Relaxed structures from a DFT study of an adatom of O on the Se face on free-standing monolayer MoSSe (Janus 2H)

They can include metastable forms and reference structures, such as a clean host or a free molecule. Learned potentials proposed many of the starting structures, and made any amorphous part.

A slab (Mo36OS36Se36, charge -2), relaxed in HSE06:
109
Lattice="19.289 0 0 -9.6445 16.7047 0 0 0 19" pbc="T T F"
O 8.033 15.763 6.946
Se 8.037 15.774 8.616
Se 0.001 1.853 8.756
Se 3.216 1.857 8.769
Se 6.429 1.855 8.771
Se 9.645 1.855 8.771
Se 12.858 1.857 8.769
Se 16.073 1.853 8.757
Se -1.607 4.629 8.766
Se 1.602 4.638 8.767
Se 4.821 4.64 8.771
Se 8.037 4.64 8.773
Se 11.253 4.64 8.771
Se 14.472 4.638 8.767
Se -3.213 7.423 8.771
Se -0.002 7.423 8.771
Se 3.213 7.425 8.772
Se 6.429 7.426 8.771
Se 9.645 7.426 8.771
Se 12.861 7.425 8.772
Se -4.822 10.21 8.771
Se -1.607 10.208 8.771
Se 1.607 10.21 8.771
Se 4.821 10.214 8.767
Se 8.037 10.208 8.768
Se 11.253 10.214 8.767
Se -6.439 12.998 8.766
Se -3.216 12.991 8.771
Se 0.002 12.992 8.771
Se 3.224 12.998 8.766
Se 6.432 12.994 8.756
Se 9.642 12.994 8.756
Se -8.039 15.779 8.756
Se -4.826 15.773 8.767
Se -1.608 15.775 8.772
Se 1.611 15.773 8.767
Se 4.824 15.78 8.757
Mo 3.228 0.012 10.449
Mo 12.845 0.012 10.45
Mo 1.624 2.789 10.449
Mo 14.449 2.789 10.45
Mo 17.682 2.78 10.446
Mo 6.434 11.12 10.449
Mo 9.64 11.12 10.449
Mo -8.04 13.922 10.445
Mo 4.825 13.923 10.446
Mo 8.037 14.026 10.43
Mo 6.525 16.649 10.43
Mo 9.551 16.651 10.43
Mo 4.823 2.784 10.453
Mo 8.037 2.782 10.452
Mo 11.251 2.785 10.454
Mo -3.211 5.568 10.452
Mo -0.004 5.568 10.451
Mo 3.21 5.57 10.452
Mo 6.428 5.569 10.452
Mo 9.646 5.57 10.452
Mo 12.865 5.57 10.452
Mo -4.82 8.354 10.453
Mo -1.607 8.354 10.452
Mo 1.605 8.354 10.452
Mo 4.818 8.356 10.452
Mo 8.037 8.352 10.453
Mo 11.256 8.356 10.452
Mo -6.428 11.14 10.451
Mo -3.213 11.136 10.452
Mo -0.001 11.136 10.452
Mo 3.213 11.14 10.451
Mo -4.824 13.917 10.451
Mo -1.607 13.918 10.452
Mo 1.61 13.917 10.451
Mo -3.216 16.699 10.452
Mo 0.001 16.699 10.452
S -0.005 1.825 11.941
S 16.079 1.825 11.941
S 6.453 13.012 11.942
S 9.622 13.012 11.941
S -8.066 15.788 11.941
S 4.852 15.788 11.941
S 3.215 1.856 11.968
S 6.43 1.852 11.966
S 9.644 1.852 11.966
S 12.859 1.856 11.968
S -1.607 4.628 11.966
S 1.603 4.639 11.968
S 4.819 4.642 11.966
S 8.037 4.64 11.966
S 11.255 4.642 11.967
S 14.472 4.639 11.968
S -3.213 7.424 11.968
S -0.002 7.424 11.967
S 3.211 7.426 11.968
S 6.426 7.427 11.966
S 9.648 7.427 11.966
S 12.863 7.427 11.968
S -4.821 10.21 11.967
S -1.607 10.209 11.968
S 1.607 10.21 11.967
S 4.821 10.213 11.967
S 8.037 10.209 11.967
S 11.253 10.213 11.967
S -6.439 12.998 11.965
S -3.216 12.991 11.967
S 0.001 12.991 11.967
S 3.225 12.998 11.965
S -4.825 15.773 11.967
S -1.608 15.772 11.968
S 1.61 15.773 11.968
S 8.038 15.775 12.054

A slab (Mo36OS36Se36, charge -1, net moment 1 μB), relaxed in HSE06:
109
Lattice="19.289 0 0 -9.6445 16.7047 0 0 0 19" pbc="T T F"
O 8.882 15.289 7.087
Se 8.145 15.714 8.544
Se 3.217 1.847 8.683
Se 16.074 1.839 8.706
Se -0.006 1.852 8.672
Se 6.434 1.852 8.689
Se 9.651 1.854 8.695
Se 12.866 1.852 8.708
Se -1.609 4.636 8.682
Se 1.608 4.636 8.676
Se 4.826 4.636 8.682
Se 8.043 4.637 8.69
Se 11.257 4.636 8.695
Se 14.469 4.633 8.693
Se -3.213 7.42 8.684
Se 0.002 7.423 8.677
Se 3.218 7.422 8.677
Se 6.436 7.423 8.682
Se 9.65 7.423 8.689
Se 12.863 7.42 8.689
Se -4.817 10.205 8.683
Se -1.604 10.206 8.68
Se 1.61 10.208 8.676
Se 4.826 10.21 8.676
Se 8.046 10.211 8.683
Se 11.258 10.206 8.685
Se -6.422 12.988 8.68
Se -3.209 12.99 8.683
Se 0.005 12.993 8.684
Se 3.217 12.996 8.682
Se 6.43 13 8.672
Se 9.657 12.978 8.671
Se -8.018 15.773 8.671
Se -4.817 15.773 8.685
Se -1.602 15.776 8.689
Se 1.615 15.779 8.693
Se 4.837 15.786 8.706
Mo 8.057 13.911 10.344
Mo -9.626 16.692 10.344
Mo 16.051 0.014 10.437
Mo -1.602 2.786 10.364
Mo 1.606 2.781 10.357
Mo 4.823 2.781 10.366
Mo 8.038 2.782 10.373
Mo 11.253 2.784 10.381
Mo 14.469 2.792 10.387
Mo -3.211 5.569 10.369
Mo 0.003 5.57 10.359
Mo 3.216 5.567 10.359
Mo 6.431 5.567 10.366
Mo 9.647 5.568 10.373
Mo 12.864 5.569 10.375
Mo -4.816 8.352 10.367
Mo -1.603 8.351 10.362
Mo 1.61 8.351 10.358
Mo 4.824 8.352 10.359
Mo 8.04 8.353 10.366
Mo 11.258 8.352 10.37
Mo -6.421 11.133 10.365
Mo -3.209 11.133 10.364
Mo 0.003 11.133 10.362
Mo 3.215 11.134 10.359
Mo 6.432 11.139 10.357
Mo 9.656 11.134 10.368
Mo -8.029 13.916 10.359
Mo -4.814 13.915 10.365
Mo -1.604 13.916 10.367
Mo 1.608 13.917 10.369
Mo 4.824 13.916 10.364
Mo -6.422 16.696 10.368
Mo -3.211 16.7 10.37
Mo 0.001 16.7 10.375
Mo 3.209 16.699 10.387
S 0.004 1.85 11.869
S 3.21 1.853 11.877
S 6.428 1.853 11.884
S 9.643 1.853 11.891
S 12.86 1.856 11.897
S 16.082 1.881 11.913
S -1.598 4.642 11.879
S 1.608 4.637 11.872
S 4.82 4.64 11.878
S 8.036 4.641 11.885
S 11.254 4.644 11.891
S 14.472 4.651 11.894
S -3.207 7.426 11.882
S 0.005 7.424 11.875
S 3.216 7.423 11.873
S 6.429 7.426 11.878
S 9.646 7.428 11.884
S 12.865 7.428 11.886
S -4.815 10.207 11.881
S -1.602 10.205 11.878
S 1.611 10.204 11.875
S 4.825 10.209 11.872
S 8.037 10.214 11.877
S 11.262 10.209 11.884
S -6.425 12.99 11.877
S -3.21 12.987 11.881
S 0.002 12.985 11.882
S 3.218 12.984 11.879
S 6.437 12.992 11.869
S 9.655 12.996 11.877
S -8.035 15.766 11.877
S -4.818 15.768 11.884
S -1.607 15.77 11.886
S 1.601 15.767 11.894
S 4.805 15.758 11.913
S 8.053 15.768 11.857

A slab (Mo36OS36Se36), relaxed in HSE06:
109
Lattice="19.289 0 0 -9.6445 16.7047 0 0 0 19" pbc="T T F"
O 8.046 15.771 7.148
Se 0.013 1.853 8.637
Se 3.224 1.851 8.637
Se 6.439 1.852 8.63
Se 9.654 1.852 8.63
Se 12.869 1.851 8.637
Se 16.08 1.853 8.637
Se -1.598 4.63 8.635
Se 1.618 4.636 8.63
Se 4.832 4.634 8.63
Se 8.046 4.635 8.631
Se 11.261 4.634 8.63
Se 14.475 4.636 8.63
Se -3.205 7.418 8.627
Se 0.009 7.418 8.627
Se 3.225 7.419 8.629
Se 6.44 7.419 8.63
Se 9.653 7.419 8.63
Se 12.868 7.419 8.629
Se -4.814 10.204 8.627
Se -1.598 10.203 8.627
Se 1.618 10.204 8.627
Se 4.831 10.202 8.63
Se 8.046 10.203 8.637
Se 11.261 10.202 8.63
Se -6.425 12.99 8.635
Se -3.206 12.988 8.627
Se 0.01 12.988 8.627
Se 3.228 12.99 8.635
Se 6.439 12.983 8.637
Se 9.654 12.983 8.637
Se -8.024 15.773 8.637
Se -4.811 15.772 8.63
Se -1.598 15.772 8.629
Se 1.615 15.772 8.63
Se 4.828 15.774 8.637
Se 8.047 15.771 8.785
Mo 0.054 0.021 10.342
Mo 16.038 0.021 10.342
Mo -1.598 2.777 10.323
Mo 1.615 2.786 10.319
Mo 4.833 2.78 10.315
Mo 8.046 2.779 10.313
Mo 11.259 2.78 10.315
Mo 14.478 2.786 10.319
Mo -3.207 5.565 10.312
Mo 0.011 5.565 10.313
Mo 3.225 5.564 10.312
Mo 6.439 5.563 10.313
Mo 9.654 5.563 10.313
Mo 12.868 5.564 10.312
Mo -4.812 8.348 10.31
Mo -1.598 8.347 10.309
Mo 1.616 8.347 10.31
Mo 4.831 8.346 10.312
Mo 8.046 8.345 10.315
Mo 11.262 8.346 10.312
Mo -6.419 11.129 10.313
Mo -3.205 11.131 10.309
Mo 0.009 11.131 10.309
Mo 3.223 11.129 10.313
Mo 6.432 11.129 10.319
Mo 9.661 11.129 10.319
Mo -8.029 13.916 10.323
Mo -4.81 13.916 10.313
Mo -1.598 13.914 10.31
Mo 1.614 13.916 10.312
Mo 4.833 13.916 10.323
Mo 8.047 13.863 10.342
Mo -6.415 16.694 10.319
Mo -3.204 16.7 10.312
Mo 0.008 16.7 10.312
Mo 3.219 16.694 10.319
S 3.227 1.852 11.83
S 6.441 1.851 11.829
S 9.652 1.851 11.829
S 12.866 1.852 11.83
S -1.598 4.641 11.829
S 1.619 4.643 11.831
S 4.832 4.636 11.829
S 8.046 4.635 11.828
S 11.261 4.636 11.829
S 14.474 4.643 11.831
S -3.205 7.421 11.826
S 0.009 7.421 11.827
S 3.223 7.42 11.827
S 6.438 7.418 11.829
S 9.655 7.418 11.829
S 12.87 7.42 11.827
S -4.811 10.202 11.826
S -1.598 10.203 11.824
S 1.614 10.202 11.827
S 4.826 10.197 11.831
S 8.046 10.2 11.83
S 11.267 10.197 11.831
S -6.415 12.984 11.829
S -3.204 12.986 11.826
S 0.007 12.986 11.826
S 3.219 12.984 11.829
S -4.805 15.769 11.831
S -1.598 15.77 11.827
S 1.609 15.769 11.831
S 8.046 15.771 11.818
S 0.016 1.875 11.852
S 16.076 1.875 11.851
S 6.422 12.969 11.852
S 9.671 12.969 11.852
S -8.003 15.765 11.852
S 4.807 15.766 11.851

A slab (Mo36OS36Se36, charge -2), relaxed in HSE06:
109
Lattice="19.289 0 0 -9.6445 16.7047 0 0 0 19" pbc="T T F"
O 9.158 15.129 7.038
Se 8.192 15.687 8.324
Se 3.206 1.846 8.681
Se 12.873 1.848 8.742
Se -0.032 1.859 8.668
Se 6.429 1.854 8.696
Se 9.652 1.856 8.712
Se -1.623 4.631 8.701
Se 1.594 4.637 8.681
Se 4.818 4.638 8.686
Se 8.039 4.639 8.698
Se 11.256 4.634 8.712
Se 14.469 4.623 8.716
Se -3.219 7.419 8.697
Se -0.007 7.425 8.684
Se 3.21 7.427 8.681
Se 6.429 7.429 8.686
Se 9.646 7.426 8.696
Se 12.86 7.419 8.7
Se -4.82 10.206 8.689
Se -1.608 10.209 8.688
Se 1.603 10.215 8.684
Se 4.818 10.221 8.681
Se 8.041 10.221 8.681
Se 11.255 10.209 8.687
Se -6.423 12.989 8.673
Se -3.211 12.992 8.689
Se 0.003 12.999 8.697
Se 3.215 13.011 8.7
Se 6.411 13.019 8.668
Se 9.653 12.978 8.658
Se -8.02 15.777 8.658
Se -4.821 15.774 8.687
Se -1.602 15.778 8.7
Se 1.624 15.783 8.716
Se 16.078 1.789 8.759
Se 4.882 15.808 8.76
Mo -8.034 13.919 10.342
Mo 8.054 13.961 10.302
Mo 9.618 16.67 10.302
Mo 1.598 2.776 10.353
Mo 4.812 2.783 10.367
Mo 8.032 2.785 10.382
Mo 11.249 2.786 10.402
Mo 14.469 2.796 10.421
Mo 17.672 2.792 10.39
Mo -3.216 5.575 10.388
Mo -0.007 5.574 10.368
Mo 3.207 5.569 10.361
Mo 6.423 5.572 10.369
Mo 9.641 5.573 10.382
Mo 12.86 5.573 10.39
Mo -4.821 8.356 10.377
Mo -1.609 8.356 10.371
Mo 1.602 8.355 10.363
Mo 4.818 8.359 10.361
Mo 8.033 8.361 10.367
Mo 11.254 8.357 10.376
Mo -6.424 11.138 10.365
Mo -3.214 11.136 10.37
Mo -0.004 11.136 10.371
Mo 3.206 11.14 10.367
Mo 6.432 11.149 10.353
Mo 9.65 11.136 10.367
Mo -4.821 13.916 10.365
Mo -1.61 13.918 10.377
Mo 1.601 13.919 10.388
Mo 4.811 13.925 10.39
Mo -6.426 16.7 10.367
Mo -3.218 16.7 10.376
Mo -0.004 16.701 10.39
Mo 3.206 16.697 10.422
Mo 16.046 0.018 10.541
S 9.636 13.019 11.849
S -8.064 15.77 11.849
S -0.003 1.824 11.855
S 3.198 1.853 11.877
S 6.416 1.855 11.888
S 9.633 1.855 11.905
S 12.853 1.86 11.925
S 1.599 4.631 11.871
S 4.811 4.642 11.879
S 8.027 4.646 11.891
S -1.601 4.651 11.898
S 11.247 4.651 11.905
S 14.467 4.663 11.917
S -3.212 7.435 11.895
S 0.001 7.428 11.882
S 3.211 7.427 11.875
S 6.422 7.434 11.879
S 9.638 7.437 11.888
S 12.859 7.436 11.896
S -4.822 10.215 11.887
S -1.608 10.209 11.887
S 1.605 10.206 11.882
S 4.826 10.22 11.871
S 8.031 10.224 11.877
S 11.257 10.22 11.886
S -6.437 12.997 11.874
S -3.22 12.989 11.887
S -0.008 12.985 11.895
S 3.209 12.981 11.898
S 6.456 13.011 11.855
S -4.829 15.767 11.886
S -1.617 15.771 11.896
S 1.588 15.766 11.917
S 8.068 15.759 11.88
S 16.083 1.909 11.962
S 4.782 15.743 11.962

A slab (Mo36OS36Se36), relaxed in rev-vdW-DF2:
109
Lattice="19.416 0 0 -9.708 16.8147 0 0 0 19" pbc="T T F"
O 8.087 15.879 7.115
Se 0.004 1.87 8.625
Se 3.235 1.868 8.626
Se 6.471 1.869 8.617
Se 9.708 1.869 8.617
Se 12.944 1.868 8.624
Se 16.177 1.87 8.625
Se -1.618 4.665 8.623
Se 1.619 4.671 8.618
Se 4.854 4.67 8.618
Se 8.09 4.671 8.617
Se 11.325 4.67 8.617
Se 14.561 4.671 8.618
Se -3.236 7.472 8.614
Se 0 7.472 8.614
Se 3.237 7.473 8.616
Se 6.473 7.473 8.617
Se 9.707 7.473 8.618
Se 12.943 7.473 8.616
Se -4.855 10.276 8.614
Se -1.618 10.276 8.614
Se 1.619 10.277 8.614
Se 4.854 10.275 8.618
Se 8.09 10.276 8.625
Se 11.325 10.275 8.618
Se -6.477 13.081 8.623
Se -3.237 13.079 8.614
Se 0.001 13.079 8.614
Se 3.241 13.081 8.623
Se 6.473 13.074 8.625
Se 9.708 13.073 8.625
Se -8.086 15.883 8.625
Se -4.853 15.881 8.618
Se -1.619 15.882 8.616
Se 1.617 15.881 8.617
Se 4.851 15.882 8.625
Se 8.091 15.881 8.779
Mo 6.473 0 10.324
Mo 9.706 0 10.324
Mo -1.618 2.8 10.337
Mo 1.616 2.81 10.332
Mo 4.856 2.804 10.327
Mo 8.09 2.802 10.324
Mo 11.324 2.804 10.326
Mo 14.564 2.809 10.331
Mo -3.238 5.607 10.324
Mo 0.002 5.607 10.325
Mo 3.237 5.606 10.324
Mo 6.472 5.605 10.324
Mo 9.708 5.605 10.324
Mo 12.943 5.606 10.324
Mo -4.853 8.408 10.321
Mo -1.618 8.407 10.321
Mo 1.617 8.408 10.321
Mo 4.853 8.406 10.324
Mo 8.09 8.405 10.326
Mo 11.326 8.406 10.324
Mo -6.471 11.207 10.324
Mo -3.236 11.21 10.32
Mo 0 11.21 10.321
Mo 3.235 11.208 10.324
Mo 6.464 11.207 10.331
Mo 9.714 11.208 10.332
Mo -8.092 14.013 10.337
Mo -4.851 14.012 10.324
Mo -1.618 14.012 10.321
Mo 1.616 14.013 10.324
Mo 4.856 14.014 10.336
Mo -6.467 16.809 10.332
Mo 3.231 16.81 10.331
Mo 0.05 0.029 10.358
Mo 16.131 0.028 10.357
Mo 8.091 13.955 10.358
S 8.092 15.881 11.847
S 0.008 1.894 11.884
S 3.239 1.87 11.861
S 6.474 1.868 11.859
S 9.706 1.868 11.858
S 12.941 1.87 11.86
S 16.173 1.892 11.885
S -1.618 4.677 11.86
S 1.62 4.679 11.862
S 4.855 4.672 11.859
S 8.09 4.671 11.858
S 11.325 4.672 11.859
S 14.559 4.678 11.861
S -3.236 7.476 11.856
S 0 7.476 11.856
S 3.234 7.474 11.856
S 6.471 7.472 11.859
S 9.708 7.472 11.859
S 12.945 7.474 11.857
S -4.851 10.275 11.856
S -1.618 10.276 11.854
S 1.616 10.275 11.856
S 4.848 10.27 11.861
S 8.089 10.272 11.861
S 11.331 10.27 11.861
S -6.466 13.075 11.859
S -3.233 13.076 11.856
S -0.002 13.077 11.856
S 3.231 13.076 11.86
S 6.454 13.059 11.884
S 9.726 13.06 11.885
S -8.064 15.874 11.885
S -4.846 15.878 11.861
S -1.618 15.879 11.856
S 1.61 15.879 11.861
S 4.829 15.874 11.884

A slab (Mo36OS36Se36, charge -1, net moment 1 μB), relaxed in r2SCAN+rVV10:
109
Lattice="19.4219 0 0 -9.7109 16.8198 0 0 0 19" pbc="T T F"
O 8.857 15.451 7.075
Se 8.184 15.833 8.584
Se -0.008 1.863 8.682
Se 3.235 1.861 8.69
Se 6.474 1.867 8.693
Se 9.714 1.869 8.697
Se 12.951 1.867 8.706
Se 16.183 1.856 8.703
Se -1.622 4.666 8.689
Se 1.616 4.668 8.685
Se 4.856 4.669 8.689
Se 8.094 4.671 8.694
Se 11.331 4.67 8.697
Se 14.567 4.667 8.695
Se -3.236 7.472 8.689
Se 0 7.474 8.684
Se 3.238 7.475 8.685
Se 6.477 7.477 8.689
Se 9.713 7.476 8.693
Se 12.95 7.473 8.693
Se -4.852 10.277 8.688
Se -1.616 10.278 8.686
Se 1.619 10.28 8.684
Se 4.857 10.283 8.685
Se 8.098 10.284 8.69
Se 11.334 10.278 8.69
Se -6.471 13.08 8.688
Se -3.233 13.08 8.688
Se 0.003 13.083 8.689
Se 3.24 13.088 8.689
Se 6.476 13.092 8.681
Se 9.719 13.073 8.682
Se -8.08 15.883 8.682
Se -4.852 15.882 8.69
Se -1.616 15.885 8.693
Se 1.623 15.887 8.695
Se 4.866 15.894 8.703
Mo 16.169 0.009 10.436
Mo 1.615 2.801 10.374
Mo 4.853 2.801 10.38
Mo 8.092 2.802 10.384
Mo 11.328 2.804 10.39
Mo 14.565 2.811 10.395
Mo 17.802 2.802 10.38
Mo -3.236 5.608 10.382
Mo -0.001 5.609 10.375
Mo 3.235 5.606 10.375
Mo 6.473 5.607 10.379
Mo 9.712 5.608 10.384
Mo 12.95 5.608 10.386
Mo -4.851 8.41 10.38
Mo -1.616 8.41 10.376
Mo 1.618 8.41 10.373
Mo 4.855 8.412 10.375
Mo 8.093 8.413 10.38
Mo 11.334 8.411 10.382
Mo -6.467 11.21 10.379
Mo -3.233 11.211 10.378
Mo 0.001 11.211 10.376
Mo 3.235 11.213 10.375
Mo 6.474 11.218 10.374
Mo 9.721 11.212 10.383
Mo -8.087 14.013 10.378
Mo -4.849 14.012 10.379
Mo -1.616 14.013 10.38
Mo 1.618 14.015 10.382
Mo 4.855 14.018 10.38
Mo 8.11 14.011 10.369
Mo -9.697 16.807 10.369
Mo -6.467 16.812 10.383
Mo -3.235 16.816 10.382
Mo 0 16.817 10.386
Mo 3.23 16.817 10.395
S -0.001 1.866 11.896
S 3.231 1.867 11.9
S 6.471 1.867 11.904
S 9.708 1.867 11.909
S 12.947 1.87 11.914
S 16.185 1.884 11.925
S -1.615 4.674 11.902
S 1.617 4.671 11.896
S 4.852 4.672 11.9
S 8.09 4.674 11.904
S 11.33 4.676 11.909
S 14.569 4.681 11.912
S -3.232 7.477 11.902
S 0.002 7.476 11.898
S 3.236 7.476 11.896
S 6.472 7.478 11.9
S 9.711 7.479 11.904
S 12.952 7.478 11.905
S -4.849 10.278 11.902
S -1.615 10.277 11.9
S 1.619 10.277 11.898
S 4.856 10.281 11.896
S 8.092 10.285 11.9
S 11.338 10.279 11.905
S -6.469 13.079 11.9
S -3.233 13.077 11.902
S 0.001 13.077 11.902
S 3.238 13.078 11.901
S 6.476 13.084 11.896
S 9.721 13.084 11.903
S -8.089 15.876 11.903
S -4.851 15.878 11.905
S -1.619 15.88 11.905
S 1.612 15.879 11.911
S 4.842 15.877 11.925
S 8.103 15.879 11.888

A slab (Mo36OS36Se36, charge -1, net moment 1 μB), relaxed in rev-vdW-DF2:
109
Lattice="19.416 0 0 -9.708 16.8147 0 0 0 19" pbc="T T F"
O 8.099 15.875 7.031
Se 0.008 1.866 8.702
Se 3.242 1.862 8.708
Se 6.478 1.865 8.704
Se 9.718 1.865 8.704
Se 12.954 1.862 8.708
Se 16.188 1.866 8.702
Se -1.61 4.659 8.704
Se 1.623 4.666 8.705
Se 4.863 4.664 8.704
Se 8.098 4.666 8.705
Se 11.334 4.664 8.704
Se 14.573 4.666 8.704
Se -3.227 7.469 8.702
Se 0.008 7.469 8.702
Se 3.245 7.468 8.706
Se 6.482 7.469 8.704
Se 9.714 7.469 8.704
Se 12.952 7.468 8.705
Se -4.845 10.271 8.702
Se -1.61 10.271 8.703
Se 1.625 10.271 8.702
Se 4.861 10.274 8.705
Se 8.098 10.273 8.708
Se 11.336 10.274 8.705
Se -6.47 13.077 8.704
Se -3.227 13.072 8.702
Se 0.008 13.072 8.702
Se 3.251 13.077 8.704
Se 6.478 13.072 8.702
Se 9.719 13.072 8.702
Se -8.08 15.874 8.702
Se -4.847 15.873 8.705
Se -1.61 15.876 8.705
Se 1.628 15.873 8.704
Se 4.86 15.874 8.702
Se 8.098 15.876 8.721
Mo -1.61 2.797 10.416
Mo 1.629 2.803 10.414
Mo 4.862 2.798 10.413
Mo 8.098 2.797 10.411
Mo 11.334 2.798 10.413
Mo 14.567 2.803 10.414
Mo -3.225 5.603 10.411
Mo 0.006 5.603 10.411
Mo 3.243 5.601 10.412
Mo 6.48 5.601 10.411
Mo 9.717 5.601 10.411
Mo 12.953 5.601 10.412
Mo -4.844 8.404 10.41
Mo -1.61 8.404 10.409
Mo 1.625 8.404 10.41
Mo 4.861 8.403 10.412
Mo 8.098 8.403 10.413
Mo 11.335 8.403 10.412
Mo -6.46 11.205 10.411
Mo -3.226 11.204 10.409
Mo 0.007 11.204 10.409
Mo 3.24 11.205 10.411
Mo 6.477 11.201 10.414
Mo 9.719 11.201 10.414
Mo -8.082 14.008 10.416
Mo -4.844 14.004 10.411
Mo -1.61 14.006 10.41
Mo 1.625 14.004 10.411
Mo 4.863 14.008 10.416
Mo 8.098 14.014 10.423
Mo -6.458 16.809 10.414
Mo -3.228 16.809 10.412
Mo 0.008 16.809 10.412
Mo 3.238 16.81 10.414
Mo 6.487 16.806 10.422
Mo 9.71 16.807 10.423
S 0.008 1.867 11.95
S 3.244 1.863 11.946
S 6.481 1.862 11.945
S 9.716 1.862 11.945
S 12.953 1.863 11.945
S 16.188 1.867 11.949
S -1.61 4.667 11.946
S 1.624 4.67 11.946
S 4.861 4.667 11.945
S 8.098 4.666 11.944
S 11.335 4.667 11.945
S 14.572 4.671 11.946
S -3.227 7.471 11.944
S 0.007 7.471 11.944
S 3.242 7.47 11.944
S 6.479 7.469 11.945
S 9.717 7.469 11.945
S 12.955 7.47 11.944
S -4.843 10.27 11.944
S -1.61 10.271 11.944
S 1.623 10.27 11.944
S 4.857 10.271 11.946
S 8.098 10.272 11.946
S 11.339 10.27 11.946
S -6.463 13.073 11.946
S -3.226 13.071 11.944
S 0.006 13.071 11.944
S 3.244 13.073 11.946
S 6.477 13.072 11.95
S 9.719 13.072 11.95
S -8.079 15.874 11.95
S -4.843 15.872 11.946
S -1.61 15.873 11.944
S 1.623 15.872 11.946
S 4.859 15.874 11.949
S 8.098 15.876 11.969

A slab (Mo36OS36Se36, charge -2), relaxed in rev-vdW-DF2:
109
Lattice="19.416 0 0 -9.708 16.8147 0 0 0 19" pbc="T T F"
O 9.225 15.225 7.009
Se 8.238 15.795 8.339
Se 16.189 1.807 8.745
Se -0.027 1.867 8.67
Se 3.227 1.857 8.685
Se 6.472 1.865 8.7
Se 9.717 1.867 8.713
Se 12.958 1.86 8.735
Se -1.629 4.658 8.703
Se 1.606 4.667 8.686
Se 4.851 4.668 8.691
Se 8.093 4.669 8.702
Se 11.332 4.664 8.713
Se 14.569 4.654 8.714
Se -3.236 7.466 8.7
Se -0.005 7.473 8.689
Se 3.233 7.475 8.688
Se 6.473 7.478 8.691
Se 9.711 7.475 8.7
Se 12.948 7.467 8.702
Se -4.848 10.271 8.691
Se -1.616 10.274 8.692
Se 1.616 10.28 8.688
Se 4.851 10.288 8.686
Se 8.095 10.289 8.685
Se 11.332 10.275 8.688
Se -6.466 13.075 8.674
Se -3.229 13.075 8.691
Se 0.006 13.082 8.7
Se 3.242 13.095 8.703
Se 6.46 13.102 8.669
Se 9.713 13.068 8.66
Se -8.079 15.882 8.66
Se -4.85 15.876 8.688
Se -1.611 15.88 8.702
Se 1.636 15.883 8.714
Se 4.911 15.903 8.745
Mo 8.104 14.062 10.335
Mo 9.672 16.777 10.335
Mo 1.61 2.793 10.382
Mo 4.845 2.8 10.397
Mo 8.087 2.801 10.409
Mo 11.327 2.802 10.425
Mo 14.568 2.809 10.439
Mo 17.787 2.803 10.414
Mo -3.234 5.608 10.414
Mo -0.006 5.61 10.397
Mo 3.229 5.604 10.392
Mo 6.468 5.608 10.398
Mo 9.708 5.608 10.409
Mo 12.949 5.607 10.415
Mo -4.85 8.409 10.404
Mo -1.617 8.409 10.4
Mo 1.614 8.409 10.393
Mo 4.851 8.414 10.392
Mo 8.088 8.416 10.397
Mo 11.333 8.412 10.403
Mo -6.464 11.21 10.391
Mo -3.232 11.207 10.398
Mo -0.001 11.208 10.4
Mo 3.228 11.212 10.397
Mo 6.476 11.222 10.382
Mo 9.718 11.206 10.394
Mo -8.087 14.011 10.369
Mo -4.85 14.005 10.391
Mo -1.618 14.007 10.404
Mo 1.616 14.009 10.414
Mo 4.847 14.022 10.414
Mo -6.464 16.808 10.394
Mo -3.236 16.807 10.403
Mo 0.001 16.809 10.415
Mo 3.234 16.806 10.439
Mo 16.171 0.005 10.531
S -0.003 1.836 11.903
S 3.221 1.862 11.923
S 6.461 1.864 11.933
S 9.701 1.865 11.948
S -1.61 4.675 11.942
S 1.61 4.66 11.919
S 4.844 4.671 11.927
S 8.083 4.675 11.937
S 11.325 4.678 11.948
S -3.231 7.48 11.94
S 0.002 7.476 11.931
S 3.233 7.475 11.924
S 6.467 7.482 11.927
S 9.706 7.485 11.933
S 12.948 7.481 11.941
S -4.851 10.281 11.932
S -1.617 10.275 11.934
S 1.616 10.273 11.931
S 4.859 10.288 11.919
S 8.088 10.292 11.923
S 11.336 10.286 11.931
S -6.477 13.081 11.917
S -3.239 13.073 11.932
S -0.004 13.07 11.94
S 3.236 13.069 11.942
S 6.499 13.097 11.903
S 9.7 13.104 11.892
S -8.116 15.874 11.892
S -4.858 15.867 11.931
S -1.623 15.873 11.94
S 8.118 15.864 11.932
S 12.943 1.869 11.963
S 16.187 1.898 11.991
S 14.566 4.686 11.957
S 1.607 15.87 11.957
S 4.831 15.859 11.991
